Relaxed point defects in ZnMg3O4 (Cm)

Each is one defect in a periodic cell, named by the atoms that it adds and removes. Nearby atoms may have rearranged, and its site needn't be the most stable one. Unless it was free, the lattice is the bulk crystal's, which may come from another functional.

Li in place of one Mg atom (LiMg35O48Zn12, atomic moments summing to 0.9 μB), relaxed in r2SCAN:
96
Lattice="8.4396 0 0.0008 0 8.4399 0 -4.2117 0 12.6702" pbc="T T T"
Mg -0.007 0.023 0.022
Mg 4.226 0.001 0.007
Zn 2.081 2.11 0.035
Zn 6.364 2.109 0.037
Mg 0.005 4.194 0.024
Mg 4.213 4.218 0.008
Zn 2.103 6.329 0.01
Zn 6.333 6.33 0.011
Mg 2.083 0.023 2.122
Zn 6.364 0.034 2.141
Li 0.001 2.101 2.146
O 2.166 2.094 2.12
Mg 4.219 2.113 2.136
O 6.273 2.124 2.121
Zn 2.067 4.184 2.144
O 4.241 4.228 2.065
Mg 6.356 4.195 2.122
O -0.018 4.278 2.089
Mg -0.002 6.33 2.132
O 2.118 6.348 2.123
Mg 4.218 6.326 2.132
O 6.319 6.31 2.124
O 0.017 8.381 2.064
O 4.198 8.43 2.089
Zn -0.001 0.035 4.187
Mg 4.221 0.001 4.211
Mg 2.084 2.108 4.215
O 4.222 2.086 4.235
Mg 6.361 2.106 4.215
Mg 0.002 4.19 4.189
Zn 4.221 4.21 4.218
O 6.354 4.217 4.198
O 0.003 6.305 4.233
Mg 2.107 6.328 4.233
O 4.222 6.349 4.228
Mg 6.338 6.329 4.233
O 2.136 8.437 4.198
O 0.002 2.124 4.281
O 2.09 4.22 4.253
O 6.304 8.436 4.252
Mg -2.102 -0.001 6.34
Zn 2.105 0.003 6.325
Mg 0.003 2.106 6.338
O 2.117 2.132 6.343
Mg 4.223 2.109 6.328
O 6.329 2.083 6.344
Zn -2.101 4.212 6.326
O 0.025 4.223 6.319
Mg 2.113 4.216 6.342
Mg 0.003 6.331 6.326
O 2.115 6.305 6.339
Mg 4.224 6.327 6.332
O 6.331 6.351 6.338
O 4.243 8.436 6.314
O 4.204 4.221 6.36
O -0.017 8.433 6.366
Mg -2.102 2.111 8.431
O 0.008 2.086 8.448
Mg 2.118 2.106 8.432
O 4.227 2.132 8.444
Zn 0.01 4.22 8.44
Mg 4.227 4.22 8.447
Mg -2.102 6.325 8.432
Mg 2.117 6.332 8.432
O 4.227 6.306 8.446
O 0.007 6.352 8.448
Mg 0.007 8.438 8.449
Zn 4.229 8.437 8.438
O -2.126 4.219 8.478
O 2.14 4.22 8.453
O -2.08 8.436 8.453
O 2.093 8.438 8.478
Mg -2.106 0.002 10.544
Mg 2.121 0.003 10.544
O -2.097 2.107 10.534
Mg 0.009 2.109 10.548
O 2.114 2.112 10.536
Mg 4.228 2.107 10.533
Mg -2.105 4.216 10.545
Mg 2.119 4.217 10.545
O -2.101 6.331 10.54
Mg 0.007 6.326 10.545
O 2.115 6.327 10.54
Mg 4.227 6.328 10.548
O 0.009 4.22 10.604
O 4.225 4.222 10.569
O 0.005 8.436 10.576
O 4.229 8.433 10.597
O 4.23 2.11 12.607
O -2.104 4.218 12.634
O 2.116 8.439 12.633
O -2.101 0.001 12.666
O 0.01 2.108 12.664
O 2.12 4.218 12.667
O 0.006 6.331 12.668
O 4.227 6.327 12.66

Li in place of one Mg atom (LiMg35O48Zn12, charge +1), relaxed in r2SCAN:
96
Lattice="8.4396 0 0.0008 0 8.4399 0 -4.2117 0 12.6702" pbc="T T T"
O 2.107 0.001 0.014
Zn 6.328 2.107 0.001
O 6.327 0.009 0.051
Zn 6.329 6.393 0.138
O 0.024 0.005 2.075
Mg 2.111 0.005 2.076
O 4.196 0.005 2.1
Zn 6.322 0.03 2.131
Mg -0.001 2.12 2.096
O 2.109 2.101 2.128
Mg 4.219 2.124 2.099
O 6.329 2.155 2.148
O -0.028 4.235 2.088
Zn 2.105 4.219 2.083
O 4.248 4.235 2.063
Mg 6.33 4.222 2.104
Mg 0.003 6.341 2.113
O 2.108 6.345 2.121
Mg 4.214 6.337 2.113
O 6.33 6.303 2.186
O 0.009 2.114 4.231
Mg 2.114 2.103 4.2
O 4.218 2.073 4.232
Mg 6.333 2.107 4.241
Mg 0.001 4.208 4.204
O 2.09 4.196 4.24
Zn 4.229 4.206 4.206
O 6.357 4.208 4.213
O 0.009 6.307 4.225
Mg 2.114 6.304 4.2
O 4.219 6.35 4.222
Mg 6.333 6.32 4.237
Zn -0.012 8.434 4.188
O 2.137 8.432 4.158
Mg 4.229 8.434 4.191
O 6.311 -0.001 4.278
Zn 2.115 8.417 6.174
Mg 0.011 2.079 6.347
Mg 4.224 2.084 6.343
O 0.04 4.19 6.317
Mg 2.118 4.168 6.294
Zn 6.335 4.196 6.321
Mg -0.012 6.312 6.314
O 2.116 6.293 6.289
Mg 4.242 6.311 6.312
O 6.335 6.351 6.323
O -2.101 2.056 6.352
O 2.116 2.07 6.381
O 4.193 4.193 6.357
Mg -2.099 8.427 6.36
O 0.064 8.416 6.42
O 4.181 8.42 6.36
Mg 2.11 6.155 8.25
Mg -2.098 2.087 8.445
O 4.183 2.089 8.448
Zn -0.029 4.206 8.448
O 2.146 4.207 8.448
Mg -2.105 6.31 8.415
O -0.016 6.312 8.405
O 4.24 6.284 8.401
O -2.08 8.429 8.433
O 0.063 2.031 8.453
Mg 2.118 2.196 8.477
O -2.131 4.187 8.457
Mg 4.246 4.212 8.452
Mg -0.024 8.388 8.537
Zn 4.263 8.41 8.523
O 2.088 7.968 9
O 2.103 6.845 10.124
O 2.117 2.136 10.522
O -2.102 2.165 10.514
Mg -2.105 4.244 10.548
O 4.172 4.285 10.544
O -2.106 6.329 10.505
Mg -0.032 6.41 10.531
Mg 4.257 6.42 10.518
Mg -2.102 0.028 10.581
O -0.102 0.028 10.597
O 4.33 0.035 10.605
Mg 0.015 2.079 10.566
Mg 4.218 2.083 10.564
Mg 2.118 4.103 10.564
O 0.064 4.284 10.565
Li 2.102 0.215 10.791
O -2.105 4.26 12.617
O 2.118 4.302 12.617
Mg 4.221 4.253 12.648
Zn -2.105 6.356 12.649
O 0.064 6.351 12.633
O 4.168 6.352 12.628
Mg 0.021 0.019 12.653
Mg 4.208 0.019 12.652
Zn -2.103 2.12 12.652
O 0.016 2.144 12.665
O 4.217 2.144 12.665
Mg 0.01 4.25 12.65

Li in place of one Mg atom (LiMg71O96Zn24, charge -1), relaxed in r2SCAN:
192
Lattice="8.4396 -8.4399 0.0008 8.4396 8.4399 0.0008 -4.2117 0 12.6702" pbc="T T T"
O 8.439 -6.327 0.003
Mg 8.442 -4.223 0
Mg 12.656 -4.22 0.001
O 4.219 -2.109 0.006
O 8.439 -2.111 0.001
O 2.114 0 -0.001
Mg 8.436 0 0
Mg 12.663 0 0.002
Mg 16.876 0 0.002
O 4.219 2.109 0.006
O 8.439 2.111 0.001
Mg 8.442 4.223 0
Mg 12.656 4.22 0.001
O 8.439 6.327 0.002
O 6.329 -6.296 2.143
Mg 8.435 -6.337 2.119
O 4.244 -4.219 2.074
Mg 6.329 -4.222 2.105
O 8.415 -4.218 2.098
Zn 10.547 -4.22 2.122
O 2.111 -2.088 2.146
Mg 4.217 -2.113 2.116
O 6.33 -2.13 2.147
Mg 8.441 -2.109 2.114
O 10.549 -2.087 2.148
Mg 12.664 -2.108 2.116
O 0.032 0 2.067
Mg 2.104 0 2.109
O 4.196 0 2.098
Zn 6.326 0 2.117
O 8.463 0 2.073
Mg 10.553 0 2.106
O 12.625 0 2.094
Zn 14.768 0 2.125
O 2.111 2.088 2.146
Mg 4.217 2.114 2.116
O 6.33 2.13 2.147
Mg 8.441 2.109 2.114
O 10.549 2.087 2.148
Mg 12.664 2.108 2.116
O 4.243 4.219 2.074
Mg 6.329 4.222 2.106
O 8.415 4.218 2.098
Zn 10.547 4.221 2.121
O 6.329 6.296 2.143
Mg 8.434 6.338 2.118
O 8.446 -6.298 4.222
Zn 4.229 -4.227 4.236
O 6.356 -4.212 4.191
Mg 8.44 -4.223 4.219
O 10.531 -4.22 4.248
Mg 2.107 -2.105 4.239
O 4.225 -2.083 4.226
Mg 6.332 -2.113 4.235
O 8.44 -2.133 4.225
Mg 10.556 -2.107 4.241
O 12.659 -2.086 4.222
O 2.14 0 4.193
Mg 4.217 0 4.213
Zn 8.448 0 4.227
O 10.569 0 4.192
Mg 12.686 0 4.242
O 14.75 0 4.195
Mg 2.108 2.105 4.239
O 4.225 2.082 4.227
Mg 6.332 2.113 4.235
O 8.44 2.132 4.225
Mg 10.556 2.108 4.24
O 12.659 2.086 4.222
Zn 4.229 4.227 4.236
O 6.356 4.212 4.191
Mg 8.44 4.223 4.219
O 10.53 4.22 4.248
O 8.445 6.298 4.222
Mg 6.333 -6.355 4.262
Zn -0.038 0 4.264
O 6.309 0 4.251
Mg 6.333 6.356 4.263
Mg 4.252 -6.357 6.336
O 6.335 -6.302 6.334
Mg 2.115 -4.22 6.347
Zn 6.336 -4.233 6.336
O 8.476 -4.215 6.312
Mg -0.022 -2.085 6.334
O 2.119 -2.144 6.337
Mg 4.221 -2.114 6.336
O 6.335 -2.085 6.337
Mg 8.449 -2.114 6.336
O 10.55 -2.144 6.337
Li -2.094 0.007 6.333
Zn 2.106 0 6.332
O 4.248 0 6.313
Mg 6.335 0 6.347
Zn 10.564 0 6.341
O 12.628 0 6.313
Mg -0.022 2.085 6.334
O 2.119 2.144 6.337
Mg 4.221 2.114 6.336
O 6.335 2.085 6.338
Mg 8.449 2.114 6.336
O 10.55 2.144 6.337
Mg 2.115 4.22 6.347
Zn 6.336 4.232 6.337
O 8.477 4.215 6.312
O 6.335 6.299 6.334
Mg 4.253 6.357 6.336
O 4.194 -4.215 6.363
O 0.038 0 6.356
O 8.422 0 6.364
O 4.194 4.215 6.363
Mg 6.337 -6.36 8.405
O 4.225 -6.3 8.445
Zn 8.446 -4.227 8.441
O 0.01 -2.086 8.445
Mg 2.114 -2.106 8.429
O 4.23 -2.132 8.443
Mg 6.338 -2.115 8.436
O 8.445 -2.083 8.442
Mg 10.563 -2.102 8.431
Mg -0.021 0 8.426
Zn 4.227 0 8.449
Zn 12.72 0 8.404
O 0.01 2.086 8.446
Mg 2.113 2.106 8.43
O 4.229 2.132 8.443
Mg 6.338 2.115 8.436
O 8.444 2.083 8.442
Mg 10.563 2.102 8.431
Zn 8.446 4.227 8.44
O 4.225 6.3 8.445
Mg 6.337 6.36 8.404
O 2.141 -4.22 8.454
Mg 4.23 -4.223 8.452
O 6.313 -4.214 8.484
O -2.078 0 8.511
O 2.099 0 8.483
O 6.363 0 8.451
Mg 8.453 0 8.459
O 10.53 0 8.484
O 2.141 4.22 8.454
Mg 4.23 4.223 8.452
O 6.313 4.214 8.484
O 6.338 -6.324 10.523
O 2.118 -2.112 10.517
O 6.337 -2.106 10.519
O 10.557 -2.113 10.52
O 2.118 2.112 10.518
O 6.337 2.106 10.519
O 10.557 2.113 10.52
O 6.338 6.325 10.524
Mg 4.232 -6.337 10.551
Mg 2.117 -4.22 10.554
O 4.226 -4.219 10.57
Mg 6.339 -4.224 10.554
O 8.45 -4.219 10.595
Mg 0.002 -2.107 10.553
Mg 4.226 -2.111 10.554
Mg 8.45 -2.112 10.553
Mg -2.104 0 10.561
O 0.013 0 10.574
Mg 2.113 0 10.553
O 4.23 0 10.596
Mg 6.338 0 10.557
O 8.444 0 10.571
Mg 10.566 0 10.553
O 12.664 0 10.603
Mg 0.002 2.107 10.553
Mg 4.226 2.111 10.554
Mg 8.45 2.112 10.553
Mg 2.118 4.22 10.554
O 4.226 4.219 10.57
Mg 6.339 4.224 10.554
O 8.45 4.219 10.595
Mg 4.232 6.337 10.551
O 6.336 -4.218 12.642
O 2.117 0 12.642
O 10.553 0 12.644
O 6.336 4.218 12.642
Zn 2.12 -6.327 12.668
Zn 6.334 -6.333 12.664
O 2.119 -4.217 12.663
Zn 2.115 -2.113 12.662
Zn 6.339 -2.108 12.667
O 8.447 -2.109 12.668
Mg 0.009 0 12.668
O 6.337 0 12.663
Zn 2.115 2.113 12.662
Zn 6.339 2.108 12.667
O 8.447 2.109 12.668
O 2.119 4.217 12.663
Zn 2.12 6.327 12.668
Zn 6.334 6.333 12.664
